Relaxed structures: Cmcm ScGe2(010) on P63/mmc Ru(10-10)

5 cells of ScGe2(010) on 6 of Ru(10-10), with [10-2] along [1-210]; the film is strained by −0.7% and −4.8% in the plane and +2.7% along its normal. The learned potential PET-MAD placed the film on the substrate, for up to three pairs of terminations. DFT then relaxed up to 6 Å on each side of the interface, with the rest of the substrate held and the rest of the film rigid, and the same atoms of each slab alone.

The interface (40 Ge, 60 Ru and 20 Sc atoms), relaxed in r2SCAN+rVV10:
120
Lattice="8.0975 0 0 0 8.5338 0 0 0 38.4" pbc="T T F"
Ru 0.001 3.196 6.85
Ru 2.7 3.196 6.85
Ru 5.399 3.196 6.85
Ru 0.001 7.463 6.85
Ru 2.7 7.463 6.85
Ru 5.399 7.463 6.85
Ru 1.352 1.063 7.511
Ru 4.051 1.063 7.511
Ru 6.75 1.063 7.511
Ru 1.352 5.33 7.511
Ru 4.051 5.33 7.511
Ru 6.75 5.33 7.511
Ru 1.349 3.199 9.035
Ru 4.048 3.199 9.035
Ru 6.747 3.199 9.035
Ru 1.349 7.466 9.035
Ru 4.048 7.466 9.035
Ru 6.747 7.466 9.035
Ru 0 1.065 9.805
Ru 2.699 1.065 9.805
Ru 5.398 1.065 9.805
Ru 0 5.332 9.805
Ru 2.699 5.332 9.805
Ru 5.398 5.332 9.805
Ru 2.698 3.2 11.389
Ru 5.397 3.2 11.389
Ru 8.097 3.2 11.389
Ru 2.698 7.466 11.389
Ru 5.397 7.466 11.389
Ru 8.097 7.466 11.389
Ru 1.355 1.071 12.162
Ru 4.051 1.07 12.158
Ru 6.748 1.069 12.162
Ru 1.346 5.332 12.162
Ru 4.044 5.333 12.158
Ru 6.742 5.332 12.165
Ru 1.342 3.207 13.73
Ru 4.054 3.201 13.722
Ru 6.747 3.196 13.734
Ru 1.361 7.467 13.721
Ru 4.051 7.465 13.713
Ru 6.735 7.474 13.727
Ru 0.026 1.08 14.488
Ru 2.72 1.076 14.479
Ru 5.402 1.076 14.497
Ru 2.693 5.327 14.491
Ru 5.38 5.325 14.489
Ru 8.075 5.32 14.492
Ru 2.7 3.198 16.002
Ru 5.393 3.203 16.015
Ru 2.733 7.466 15.995
Ru 5.354 7.464 16.009
Ru 8.094 7.478 15.976
Ru 0.002 3.21 16.056
Ru 1.386 1.025 16.808
Ru 6.771 1.062 16.774
Ru 1.317 5.384 16.782
Ru 6.724 5.376 16.797
Ru 4.078 1.087 16.875
Ru 4.01 5.299 16.886
Ge 6.844 7.5 18.249
Ge 1.27 7.468 18.295
Ge 2.72 2.584 18.428
Ge 5.362 3.908 18.473
Ge 7.989 4.366 18.64
Ge 0.192 1.896 18.74
Ge 5.708 1.367 18.894
Ge 2.41 5.147 18.947
Ge 3.449 0.046 18.981
Ge 4.727 6.377 18.979
Sc 7.619 0.127 20.94
Sc 1.185 3.511 20.986
Sc 4.36 1.85 21.131
Sc 6.081 5.198 21.085
Sc 2.819 6.948 21.097
Ge 1.941 0.947 21.819
Ge 0.373 6.103 21.812
Ge 6.847 2.662 21.855
Ge 3.619 4.396 21.861
Ge 5.244 7.813 21.865
Ge 3.605 0.119 23.511
Ge 0.366 1.826 23.511
Ge 5.225 3.533 23.511
Ge 1.986 5.239 23.511
Ge 6.844 6.946 23.511
Sc 6.035 0.974 24.28
Sc 2.796 2.68 24.28
Sc 7.655 4.387 24.28
Sc 4.416 6.094 24.28
Sc 1.177 7.801 24.28
Ge 7.657 0.118 26.544
Ge 1.992 0.972 26.477
Ge 4.418 1.825 26.544
Ge 6.85 2.679 26.477
Ge 1.179 3.532 26.544
Ge 3.611 4.386 26.477
Ge 6.038 5.239 26.544
Ge 0.372 6.093 26.477
Ge 2.799 6.946 26.544
Ge 5.231 7.799 26.477
Sc 3.602 0.115 28.709
Sc 0.363 1.822 28.709
Sc 5.222 3.528 28.709
Sc 1.983 5.235 28.709
Sc 6.841 6.942 28.709
Ge 6.032 0.969 29.535
Ge 2.792 2.676 29.535
Ge 7.651 4.383 29.535
Ge 4.412 6.09 29.535
Ge 1.173 7.796 29.535
Ge 7.65 0.118 31.335
Ge 4.411 1.825 31.335
Ge 1.172 3.532 31.335
Ge 6.031 5.239 31.335
Ge 2.792 6.946 31.335
Sc 1.982 0.972 31.624
Sc 6.84 2.679 31.624
Sc 3.601 4.385 31.624
Sc 0.362 6.092 31.624
Sc 5.221 7.799 31.624

The strained slab of Cmcm ScGe2(010) alone (40 Ge and 20 Sc atoms), relaxed in r2SCAN+rVV10:
60
Lattice="8.0975 0 0 0 8.5338 0 0 0 25.92" pbc="T T F"
Ge 6.042 1.012 6.513
Ge 2.803 2.718 6.515
Ge 7.662 4.425 6.514
Ge 4.422 6.132 6.511
Ge 1.183 7.839 6.514
Ge 3.612 0.158 6.557
Ge 0.373 1.866 6.557
Ge 5.232 3.571 6.556
Ge 1.993 5.279 6.555
Ge 6.851 6.986 6.555
Sc 7.658 0.157 8.821
Sc 4.419 1.863 8.821
Sc 1.18 3.57 8.822
Sc 6.039 5.277 8.82
Sc 2.8 6.983 8.821
Ge 1.99 1.009 9.586
Ge 6.849 2.717 9.587
Ge 3.61 4.423 9.587
Ge 0.37 6.13 9.587
Ge 5.229 7.837 9.587
Ge 3.608 0.155 11.271
Ge 0.369 1.862 11.271
Ge 5.227 3.569 11.271
Ge 1.988 5.276 11.271
Ge 6.847 6.982 11.271
Sc 6.038 1.01 12.039
Sc 2.799 2.717 12.039
Sc 7.657 4.423 12.039
Sc 4.418 6.13 12.039
Sc 1.179 7.837 12.039
Ge 1.994 1.009 14.237
Ge 6.852 2.715 14.237
Ge 3.613 4.422 14.237
Ge 0.374 6.129 14.237
Ge 5.233 7.836 14.237
Ge 7.66 0.155 14.303
Ge 4.421 1.861 14.303
Ge 1.182 3.568 14.303
Ge 6.04 5.275 14.303
Ge 2.801 6.982 14.303
Sc 3.605 0.151 16.468
Sc 0.366 1.858 16.468
Sc 5.224 3.565 16.468
Sc 1.985 5.271 16.468
Sc 6.844 6.978 16.468
Ge 6.034 1.006 17.294
Ge 2.795 2.712 17.294
Ge 7.653 4.419 17.294
Ge 4.414 6.126 17.294
Ge 1.175 7.833 17.294
Ge 7.653 0.155 19.094
Ge 4.414 1.862 19.094
Ge 1.175 3.568 19.094
Ge 6.033 5.275 19.094
Ge 2.794 6.982 19.094
Sc 1.984 1.008 19.384
Sc 6.843 2.715 19.384
Sc 3.604 4.422 19.384
Sc 0.365 6.128 19.384
Sc 5.223 7.835 19.384

The interface (40 Ge, 60 Ru and 20 Sc atoms), relaxed in r2SCAN+rVV10:
120
Lattice="8.0975 0 0 0 8.5338 0 0 0 38.4" pbc="T T F"
Ru 0.001 3.196 6.69
Ru 2.7 3.196 6.69
Ru 5.399 3.196 6.69
Ru 0.001 7.463 6.69
Ru 2.7 7.463 6.69
Ru 5.399 7.463 6.69
Ru 1.352 1.063 7.352
Ru 4.051 1.063 7.352
Ru 6.75 1.063 7.352
Ru 1.352 5.33 7.352
Ru 4.051 5.33 7.352
Ru 6.75 5.33 7.352
Ru 1.349 3.199 8.875
Ru 4.048 3.199 8.875
Ru 6.747 3.199 8.875
Ru 1.349 7.466 8.875
Ru 4.048 7.466 8.875
Ru 6.747 7.466 8.875
Ru 0 1.065 9.645
Ru 2.699 1.065 9.645
Ru 5.398 1.065 9.645
Ru 0 5.332 9.645
Ru 2.699 5.332 9.645
Ru 5.398 5.332 9.645
Ru 2.698 3.2 11.229
Ru 5.397 3.2 11.229
Ru 8.097 3.2 11.229
Ru 2.698 7.466 11.229
Ru 5.397 7.466 11.229
Ru 8.097 7.466 11.229
Ru 1.345 1.068 11.996
Ru 4.058 1.066 11.985
Ru 6.745 1.069 12
Ru 1.339 5.333 11.985
Ru 4.053 5.331 11.996
Ru 6.75 5.33 12
Ru 1.335 3.219 13.557
Ru 4.063 3.179 13.557
Ru 6.748 3.199 13.607
Ru 1.34 7.47 13.552
Ru 4.058 7.462 13.553
Ru 6.748 7.466 13.561
Ru 0.007 1.064 14.316
Ru 2.724 1.057 14.278
Ru 2.675 5.341 14.278
Ru 5.392 5.334 14.316
Ru 5.401 1.071 14.366
Ru 8.095 5.328 14.366
Ru 2.7 3.199 15.767
Ru 5.377 3.145 15.929
Ru 0.022 3.253 15.928
Ru 0.03 7.443 15.854
Ru 2.7 7.466 15.854
Ru 5.371 7.49 15.855
Ru 1.387 1.127 16.481
Ru 4.012 5.272 16.482
Ru 6.824 1.013 16.656
Ru 6.674 5.386 16.656
Ru 3.978 0.981 16.77
Ru 1.422 5.416 16.769
Ge 6.752 7.467 18.132
Ge 0.228 2.197 18.394
Sc 2.703 3.198 18.392
Ge 5.178 4.2 18.389
Sc 4.21 6.82 18.508
Sc 1.198 8.111 18.509
Sc 5.819 1.654 18.935
Sc 7.684 4.745 18.935
Ge 3.452 0.705 19.399
Ge 1.956 5.691 19.397
Ge 1.554 1.673 20.592
Ge 3.857 4.723 20.589
Ge 0.149 6.739 20.754
Ge 5.263 8.189 20.751
Ge 6.755 3.197 21.208
Sc 2.705 7.465 21.743
Sc 4.225 2.255 21.817
Sc 1.187 4.141 21.817
Sc 7.544 0.622 21.88
Sc 5.964 5.773 21.88
Ge 3.518 0.637 23.976
Ge 5.945 1.49 24.042
Ge 0.279 2.344 23.976
Ge 2.706 3.197 24.042
Ge 5.138 4.051 23.976
Ge 7.565 4.904 24.042
Ge 1.899 5.757 23.976
Ge 4.326 6.61 24.042
Ge 6.757 7.464 23.976
Ge 1.087 8.317 24.042
Sc 1.893 1.491 26.24
Sc 6.751 3.197 26.24
Sc 3.512 4.904 26.24
Sc 0.273 6.611 26.24
Sc 5.132 8.318 26.24
Ge 7.561 0.638 27.008
Ge 4.322 2.345 27.008
Ge 1.083 4.052 27.008
Ge 5.941 5.758 27.008
Ge 2.703 7.465 27.008
Ge 5.943 1.49 28.693
Ge 2.704 3.197 28.693
Ge 7.563 4.904 28.693
Ge 4.324 6.61 28.693
Ge 1.085 8.317 28.693
Sc 3.514 0.636 29.416
Sc 0.275 2.343 29.416
Sc 5.133 4.05 29.416
Sc 1.894 5.757 29.416
Sc 6.753 7.463 29.416
Ge 7.57 0.639 31.72
Ge 1.897 1.498 31.747
Ge 4.331 2.346 31.72
Ge 6.756 3.205 31.747
Ge 1.092 4.053 31.72
Ge 3.517 4.911 31.747
Ge 5.95 5.76 31.72
Ge 0.278 6.618 31.747
Ge 2.711 7.467 31.72
Ge 5.136 8.325 31.747

The strained slab of Cmcm ScGe2(010) alone (40 Ge and 20 Sc atoms), relaxed in r2SCAN+rVV10:
60
Lattice="8.0975 0 0 0 8.5338 0 0 0 28" pbc="T T F"
Ge 0.402 2.295 6.671
Sc 2.685 3.16 7.895
Sc 1.189 8.439 7.945
Sc 6.218 1.485 7.985
Sc 7.705 4.671 7.986
Sc 4.413 6.603 7.987
Ge 3.668 0.659 8.38
Ge 5.181 4.013 8.375
Ge 1.97 5.781 8.378
Ge 6.879 7.373 8.382
Ge 0.579 2.225 9.186
Ge 5.221 8.3 10.1
Ge 3.569 4.829 10.153
Ge 0.376 6.656 10.159
Ge 6.693 3.22 10.274
Sc 4.3 2.254 10.998
Sc 6.003 5.764 11.004
Sc 2.831 7.417 10.997
Sc 7.598 0.617 11.065
Sc 1.099 4.136 11.051
Ge 3.535 0.637 13.172
Ge 5.962 1.49 13.239
Ge 0.296 2.344 13.172
Ge 2.723 3.196 13.239
Ge 5.154 4.05 13.172
Ge 7.581 4.903 13.239
Ge 1.915 5.757 13.172
Ge 4.342 6.61 13.239
Ge 6.774 7.464 13.172
Ge 1.103 8.317 13.239
Sc 1.909 1.49 15.436
Sc 6.768 3.197 15.436
Sc 3.529 4.904 15.436
Sc 0.29 6.61 15.436
Sc 5.148 8.317 15.436
Ge 7.577 0.638 16.204
Ge 4.338 2.344 16.204
Ge 1.099 4.051 16.204
Ge 5.958 5.758 16.204
Ge 2.719 7.465 16.204
Ge 5.96 1.49 17.89
Ge 2.721 3.196 17.89
Ge 7.579 4.903 17.89
Ge 4.34 6.61 17.89
Ge 1.101 8.317 17.89
Sc 3.53 0.636 18.612
Sc 0.291 2.343 18.612
Sc 5.15 4.05 18.612
Sc 1.911 5.756 18.612
Sc 6.769 7.463 18.612
Ge 7.586 0.639 20.916
Ge 1.913 1.497 20.943
Ge 4.347 2.346 20.916
Ge 6.772 3.204 20.943
Ge 1.108 4.053 20.916
Ge 3.533 4.911 20.943
Ge 5.967 5.759 20.916
Ge 0.294 6.618 20.943
Ge 2.728 7.466 20.916
Ge 5.152 8.325 20.943
